Relaxed structures from a DFT study of CH2C(C)CH adsorbed on Si-terminated tetragonal MoSi2(112)

They can include metastable forms and reference structures, such as a clean host or a free molecule. Learned potentials proposed many of the starting structures, and made any amorphous part.

A slab (C4H3Mo24Si60), relaxed in rev-vdW-DF2 with the first 48 atoms held:
91
Lattice="12.8556 0 0 -3.222 9.6417 0 0 0 25" pbc="T T F"
Si 3.178 3.18 6
Si 9.606 3.18 6
Si -0.039 6.394 6
Si 6.389 6.394 6
Si 3.172 9.608 6
Si 9.6 9.608 6
Si 5.609 2.397 6.673
Si 12.036 2.397 6.673
Si 2.392 5.611 6.673
Si 8.82 5.611 6.673
Si -0.825 8.825 6.673
Si 5.603 8.825 6.673
Mo 1.581 1.583 7.321
Mo 8.009 1.583 7.321
Mo 4.793 4.797 7.321
Mo 11.22 4.797 7.321
Mo 1.576 8.011 7.321
Mo 8.004 8.011 7.321
Si 3.982 0.769 7.968
Si 10.41 0.769 7.968
Si 0.765 3.983 7.968
Si 7.193 3.983 7.968
Si 3.977 7.197 7.968
Si 10.404 7.197 7.968
Si 3.196 3.199 8.641
Si 9.624 3.199 8.641
Si -0.02 6.413 8.641
Si 6.407 6.413 8.641
Si 3.191 9.627 8.641
Si 9.619 9.627 8.641
Mo 5.597 2.385 9.289
Mo 12.024 2.385 9.289
Mo 2.38 5.599 9.289
Mo 8.808 5.599 9.289
Mo -0.836 8.813 9.289
Mo 5.591 8.813 9.289
Si 1.57 1.571 9.937
Si 7.997 1.571 9.937
Si 4.781 4.785 9.937
Si 11.209 4.785 9.937
Si 1.564 7.999 9.937
Si 7.992 7.999 9.937
Si 4 0.787 10.609
Si 10.428 0.787 10.609
Si 0.784 4.001 10.609
Si 7.212 4.001 10.609
Si 3.995 7.215 10.609
Si 10.423 7.215 10.609
Mo 3.193 3.199 11.255
Mo 9.609 3.185 11.282
Mo -0.03 6.415 11.271
Mo 6.395 6.4 11.26
Mo 3.183 9.618 11.26
Mo 9.611 9.616 11.286
Si 2.406 5.62 11.84
Si 5.628 2.388 11.855
Si 12.007 2.402 11.898
Si 8.839 5.598 11.853
Si -0.851 8.834 11.866
Si 5.619 8.813 11.869
Si 1.613 1.63 12.566
Si 7.996 8.001 12.623
Si 8.025 1.594 12.728
Si 4.78 4.813 12.725
Si 1.556 8.008 12.679
Si 11.173 4.779 12.811
Mo 3.987 0.83 13.177
Mo 10.477 0.753 13.192
Mo 0.807 4.049 13.15
Mo 7.23 4.007 13.179
Mo 4.01 7.242 13.187
Mo -2.413 7.26 13.161
Si 6.245 0.004 13.82
Si 3.102 3.214 13.854
Si -0.061 6.405 13.869
Si 6.359 6.448 13.857
Si 9.549 3.34 14.025
Si 9.607 9.611 14.16
Si 5.435 2.695 14.33
Si 2.351 5.783 14.305
Si 8.706 5.853 14.33
Si -0.467 2.33 14.397
Si -0.732 8.819 14.35
Si 5.224 9.264 14.421
C 10.611 2.14 15.004
C 8.078 9.413 15.218
C 10.354 0.808 15.509
H 7.772 8.407 15.535
C 9.028 0.345 16.091
H 8.379 1.18 16.388
H 5.933 9.291 16.931

A slab (C4H3Mo24Si60), relaxed in rev-vdW-DF2 with the first 48 atoms held:
91
Lattice="12.8556 0 0 -3.222 9.6417 0 0 0 25" pbc="T T F"
Si 3.178 3.18 6
Si 9.606 3.18 6
Si -0.039 6.394 6
Si 6.389 6.394 6
Si 3.172 9.608 6
Si 9.6 9.608 6
Si 5.609 2.397 6.673
Si 12.036 2.397 6.673
Si 2.392 5.611 6.673
Si 8.82 5.611 6.673
Si -0.825 8.825 6.673
Si 5.603 8.825 6.673
Mo 1.581 1.583 7.321
Mo 8.009 1.583 7.321
Mo 4.793 4.797 7.321
Mo 11.22 4.797 7.321
Mo 1.576 8.011 7.321
Mo 8.004 8.011 7.321
Si 3.982 0.769 7.968
Si 10.41 0.769 7.968
Si 0.765 3.983 7.968
Si 7.193 3.983 7.968
Si 3.977 7.197 7.968
Si 10.404 7.197 7.968
Si 3.196 3.199 8.641
Si 9.624 3.199 8.641
Si -0.02 6.413 8.641
Si 6.407 6.413 8.641
Si 3.191 9.627 8.641
Si 9.619 9.627 8.641
Mo 5.597 2.385 9.289
Mo 12.024 2.385 9.289
Mo 2.38 5.599 9.289
Mo 8.808 5.599 9.289
Mo -0.836 8.813 9.289
Mo 5.591 8.813 9.289
Si 1.57 1.571 9.937
Si 7.997 1.571 9.937
Si 4.781 4.785 9.937
Si 11.209 4.785 9.937
Si 1.564 7.999 9.937
Si 7.992 7.999 9.937
Si 4 0.787 10.609
Si 10.428 0.787 10.609
Si 0.784 4.001 10.609
Si 7.212 4.001 10.609
Si 3.995 7.215 10.609
Si 10.423 7.215 10.609
Mo 3.191 3.192 11.286
Mo 9.62 3.184 11.255
Mo -0.026 6.412 11.282
Mo 6.402 6.416 11.257
Mo 3.178 9.611 11.278
Mo 9.602 9.611 11.255
Si 12.026 2.381 11.842
Si 8.811 5.609 11.832
Si 5.551 8.844 11.847
Si 5.611 2.405 11.882
Si 2.423 5.586 11.895
Si -0.811 8.818 11.855
Si 1.544 1.577 12.647
Si 4.846 4.851 12.585
Si 8.033 8.012 12.624
Si 11.198 4.789 12.684
Si 7.997 1.564 12.817
Si 1.574 8.019 12.752
Mo 0.78 4 13.149
Mo 7.254 4.026 13.127
Mo 4.013 0.828 13.183
Mo 10.454 0.799 13.176
Mo 4.02 7.211 13.213
Mo 10.424 7.247 13.176
Si 12.774 0.007 13.854
Si 9.585 3.206 13.851
Si -0.183 6.439 13.868
Si 3.193 9.617 13.891
Si 2.985 3.069 14
Si 6.002 8.526 14.218
Si 11.958 2.591 14.324
Si 8.786 5.728 14.267
Si 2.01 5.873 14.326
Si 6.288 6.126 14.333
Si -0.976 9.159 14.321
Si 5.534 2.644 14.402
C 4.253 3.78 15.167
C 3.423 6.148 15.411
C 4.383 5.078 15.672
C 5.691 5.553 16.144
H 3.444 6.996 16.104
H 6.362 4.777 16.531
H 5.651 6.433 16.801

A slab (C4H3Mo24Si60), relaxed in rev-vdW-DF2 with the first 48 atoms held:
91
Lattice="12.8556 0 0 -3.222 9.6417 0 0 0 25" pbc="T T F"
Si 3.178 3.18 6
Si 9.606 3.18 6
Si -0.039 6.394 6
Si 6.389 6.394 6
Si 3.172 9.608 6
Si 9.6 9.608 6
Si 5.609 2.397 6.673
Si 12.036 2.397 6.673
Si 2.392 5.611 6.673
Si 8.82 5.611 6.673
Si -0.825 8.825 6.673
Si 5.603 8.825 6.673
Mo 1.581 1.583 7.321
Mo 8.009 1.583 7.321
Mo 4.793 4.797 7.321
Mo 11.22 4.797 7.321
Mo 1.576 8.011 7.321
Mo 8.004 8.011 7.321
Si 3.982 0.769 7.968
Si 10.41 0.769 7.968
Si 0.765 3.983 7.968
Si 7.193 3.983 7.968
Si 3.977 7.197 7.968
Si 10.404 7.197 7.968
Si 3.196 3.199 8.641
Si 9.624 3.199 8.641
Si -0.02 6.413 8.641
Si 6.407 6.413 8.641
Si 3.191 9.627 8.641
Si 9.619 9.627 8.641
Mo 5.597 2.385 9.289
Mo 12.024 2.385 9.289
Mo 2.38 5.599 9.289
Mo 8.808 5.599 9.289
Mo -0.836 8.813 9.289
Mo 5.591 8.813 9.289
Si 1.57 1.571 9.937
Si 7.997 1.571 9.937
Si 4.781 4.785 9.937
Si 11.209 4.785 9.937
Si 1.564 7.999 9.937
Si 7.992 7.999 9.937
Si 4 0.787 10.609
Si 10.428 0.787 10.609
Si 0.784 4.001 10.609
Si 7.212 4.001 10.609
Si 3.995 7.215 10.609
Si 10.423 7.215 10.609
Mo 9.606 9.606 11.236
Mo 3.18 3.193 11.268
Mo 9.625 3.191 11.312
Mo -0.035 6.405 11.266
Mo 6.39 6.412 11.261
Mo 3.196 9.628 11.29
Si 5.606 2.393 11.855
Si 12.039 2.391 11.917
Si 2.388 5.612 11.851
Si 8.813 5.624 11.861
Si -0.833 8.829 11.85
Si 5.633 8.812 11.869
Si 1.589 1.589 12.686
Si 7.981 1.587 12.702
Si -1.608 4.821 12.678
Si 4.75 4.823 12.701
Si 1.55 8.005 12.694
Si 7.999 8.017 12.699
Mo 7.18 4.043 13.149
Mo 4.007 0.822 13.176
Mo 10.513 0.774 13.232
Mo 0.809 4.017 13.189
Mo 10.437 7.231 13.158
Mo 4.015 7.254 13.192
Si 0.053 0.005 13.768
Si 6.246 0.001 13.882
Si 3.102 3.214 13.877
Si 9.39 3.36 13.859
Si -0.058 6.404 13.862
Si 6.323 6.431 13.863
Si 5.415 2.73 14.332
Si 2.346 5.784 14.327
Si 5.265 9.245 14.339
Si 8.622 5.937 14.362
Si -0.789 8.881 14.351
Si -0.482 2.385 14.707
C 10.476 2.362 14.861
C 6.683 9.613 15.477
C 10.604 1.185 15.681
H 7.136 8.729 15.944
C 11.953 1.332 16.352
H 12.49 0.414 16.628
H 11.881 2.015 17.212

A slab (C4H3Mo24Si60), relaxed in rev-vdW-DF2 with the first 48 atoms held:
91
Lattice="12.8556 0 0 -3.222 9.6417 0 0 0 25" pbc="T T F"
Si 3.178 3.18 6
Si 9.606 3.18 6
Si -0.039 6.394 6
Si 6.389 6.394 6
Si 3.172 9.608 6
Si 9.6 9.608 6
Si 5.609 2.397 6.673
Si 12.036 2.397 6.673
Si 2.392 5.611 6.673
Si 8.82 5.611 6.673
Si -0.825 8.825 6.673
Si 5.603 8.825 6.673
Mo 1.581 1.583 7.321
Mo 8.009 1.583 7.321
Mo 4.793 4.797 7.321
Mo 11.22 4.797 7.321
Mo 1.576 8.011 7.321
Mo 8.004 8.011 7.321
Si 3.982 0.769 7.968
Si 10.41 0.769 7.968
Si 0.765 3.983 7.968
Si 7.193 3.983 7.968
Si 3.977 7.197 7.968
Si 10.404 7.197 7.968
Si 3.196 3.199 8.641
Si 9.624 3.199 8.641
Si -0.02 6.413 8.641
Si 6.407 6.413 8.641
Si 3.191 9.627 8.641
Si 9.619 9.627 8.641
Mo 5.597 2.385 9.289
Mo 12.024 2.385 9.289
Mo 2.38 5.599 9.289
Mo 8.808 5.599 9.289
Mo -0.836 8.813 9.289
Mo 5.591 8.813 9.289
Si 1.57 1.571 9.937
Si 7.997 1.571 9.937
Si 4.781 4.785 9.937
Si 11.209 4.785 9.937
Si 1.564 7.999 9.937
Si 7.992 7.999 9.937
Si 4 0.787 10.609
Si 10.428 0.787 10.609
Si 0.784 4.001 10.609
Si 7.212 4.001 10.609
Si 3.995 7.215 10.609
Si 10.423 7.215 10.609
Mo 3.19 3.218 11.293
Mo 9.61 3.186 11.256
Mo -0.011 6.415 11.311
Mo 6.394 6.405 11.264
Mo 3.185 9.624 11.309
Mo 9.629 9.606 11.302
Si 5.6 2.412 11.869
Si 12.041 2.365 11.857
Si 2.369 5.611 11.903
Si 8.813 5.609 11.852
Si -0.818 8.809 11.885
Si 5.602 8.821 11.873
Si 1.563 8.027 12.473
Si 8.052 1.632 12.635
Si 11.155 4.728 12.647
Si 1.598 1.57 12.704
Si 4.808 4.823 12.667
Si 7.988 7.997 12.726
Mo 0.784 3.95 13.134
Mo 4.034 0.792 13.157
Mo 10.44 0.791 13.184
Mo 7.218 4.038 13.181
Mo -2.393 7.199 13.197
Mo 3.952 7.253 13.198
Si 3.171 3.163 13.889
Si 9.562 3.197 13.878
Si -0.219 6.144 13.911
Si 6.344 6.426 13.86
Si 9.544 9.621 13.898
Si 6.46 0.096 13.969
C 1.883 8.491 14.293
Si 5.643 2.476 14.37
Si 11.918 2.617 14.354
Si 2.524 5.517 14.407
Si 8.768 5.786 14.352
Si 5.638 8.883 14.387
Si -1.027 9.097 14.427
C 1.127 7.853 15.357
C 1.195 6.436 15.46
C 0.039 8.622 16.023
H 0.709 5.94 16.311
H 0.402 9.581 16.423
H -0.503 8.046 16.785
